Relaxed crystal structures

RaTiO3 (Amm2), relaxed in r2SCAN:
{"group": "Amm2", "cell": {"a": 3.964, "b": 5.903, "c": 5.967}, "sites": [["Ra", "2a", 0, 0, 0], ["Ti", "2b", 0.5, 0, 0.4778], ["O", "2a", 0, 0, 0.5248], ["O", "4e", 0.5, 0.2349, 0.2801]]}

SrTiO3 (Amm2), relaxed in r2SCAN:
{"group": "Amm2", "cell": {"a": 3.903, "b": 5.532, "c": 5.539}, "sites": [["Sr", "2a", 0, 0, 0], ["Ti", "2b", 0.5, 0, 0.497], ["O", "2a", 0, 0, 0.5125], ["O", "4e", 0.5, 0.2499, 0.2622]]}
